Relaxed structures from a DFT study of the gas-phase ligand exchange SiF4 + Al(CH3)3 → SiF3CH3 + Al(CH3)2F

They can include metastable forms and fragments. Learned potentials proposed many of the starting structures.

A free molecule (1 C, 3 F, 3 H and 1 Si atoms, singlet), relaxed in ωB97X-D3(BJ):
8
pbc="F F F"
C -0.328 0.487 -0.797
H 0.42 1.221 -1.133
H -1.261 1.022 -0.565
H -0.524 -0.214 -1.623
Si 0.278 -0.413 0.676
F -0.774 -1.485 1.182
F 1.627 -1.188 0.374
F 0.564 0.569 1.886

The products' complex (1 Al, 3 C, 4 F, 9 H and 1 Si atoms, singlet), relaxed in ωB97X-D3(BJ):
18
pbc="F F F"
F -2.932 0.961 -1.404
Si -1.49 0.311 -1.46
F 1.085 -0.873 -0.8
F -1.11 0.19 0.127
F -1.665 -1.164 -1.981
Al 0.669 -0.623 0.824
C -0.314 1.351 -2.382
H -0.182 2.315 -1.867
H -0.707 1.549 -3.391
H 0.657 0.845 -2.455
C 0.011 -2.179 1.782
H 0.842 -2.807 2.148
H -0.587 -1.895 2.665
H -0.618 -2.818 1.141
C 1.457 0.963 1.633
H 2.479 0.76 1.997
H 1.532 1.802 0.921
H 0.873 1.312 2.501
